Relaxed structures: Fm-3m Ir(111) on I4/mcm Ir3Si(101)

4 cells of Ir(111) on 1 of Ir3Si(101), with [1-10] along [010]; the film is strained by +1.5% and −3.5% in the plane and +0.6% along its normal. The learned potential PET-MAD placed the film on the substrate, for up to three pairs of terminations. DFT then relaxed up to 6 Å on each side of the interface, with the rest of the substrate held and the rest of the film rigid, and the same atoms of each slab alone.

The interface (Ir42Si6), relaxed in r2SCAN+rVV10:
48
Lattice="5.2276 0 0 2.6138 4.7622 0 0 0 38.4" pbc="T T F"
Ir 1.62 1.317 7.033
Si 5.358 3.999 7.089
Ir 2.54 4.018 7.194
Ir 4.231 1.867 7.371
Ir 6.2 2.876 9.096
Si 5.226 0.678 9.219
Ir 2.637 0.681 9.373
Ir 3.602 3.251 9.603
Ir 6.896 4.349 11.209
Si 2.605 2.13 11.502
Ir 5.23 2.142 11.524
Ir 4.264 4.692 11.787
Ir 3.577 0.987 13.398
Ir 2.617 3.552 13.693
Si 5.215 3.56 13.701
Ir 0.962 1.363 13.975
Ir 4.266 2.4 15.607
Ir 2.612 0.201 15.842
Si 5.23 0.212 15.872
Ir 1.676 2.763 16.163
Ir 3.587 3.909 17.819
Ir 5.191 1.725 18.109
Si 2.484 1.678 18.187
Ir 6.186 4.268 18.216
Ir 2.505 3.259 20.246
Ir 1.226 0.852 20.284
Ir 3.849 0.916 20.372
Ir 5.115 3.261 20.362
Ir 6.419 2.429 22.52
Ir 2.498 0.066 22.552
Ir 5.11 0.06 22.565
Ir 3.801 2.464 22.564
Ir 2.489 1.624 24.771
Ir 5.104 1.62 24.774
Ir 3.803 4.01 24.779
Ir 6.42 3.995 24.767
Ir 1.19 0.806 27.004
Ir 3.803 0.806 27.004
Ir 2.496 3.188 27.004
Ir 5.11 3.188 27.004
Ir 3.807 2.368 29.213
Ir 6.42 2.368 29.213
Ir 5.114 4.749 29.213
Ir 7.727 4.749 29.213
Ir 2.501 1.551 31.392
Ir 5.115 1.551 31.392
Ir 3.808 3.932 31.392
Ir 6.422 3.932 31.392

The strained slab of Fm-3m Ir(111) alone (Ir24), relaxed in r2SCAN+rVV10:
24
Lattice="5.2276 0 0 2.6138 4.7622 0 0 0 25.6" pbc="T T F"
Ir 1.203 0.874 7.289
Ir 3.817 0.874 7.289
Ir 2.51 3.255 7.289
Ir 5.124 3.255 7.289
Ir 2.499 0.038 9.47
Ir 5.113 0.038 9.47
Ir 3.806 2.419 9.47
Ir 6.42 2.419 9.47
Ir 2.496 1.601 11.685
Ir 5.11 1.601 11.685
Ir 3.803 3.982 11.685
Ir 6.417 3.982 11.685
Ir 1.195 0.796 13.919
Ir 3.808 0.796 13.919
Ir 2.501 3.177 13.919
Ir 5.115 3.177 13.919
Ir 3.812 2.357 16.128
Ir 6.425 2.357 16.128
Ir 5.119 4.738 16.128
Ir 7.732 4.738 16.128
Ir 2.506 1.54 18.307
Ir 5.12 1.54 18.307
Ir 3.813 3.922 18.307
Ir 6.427 3.922 18.307
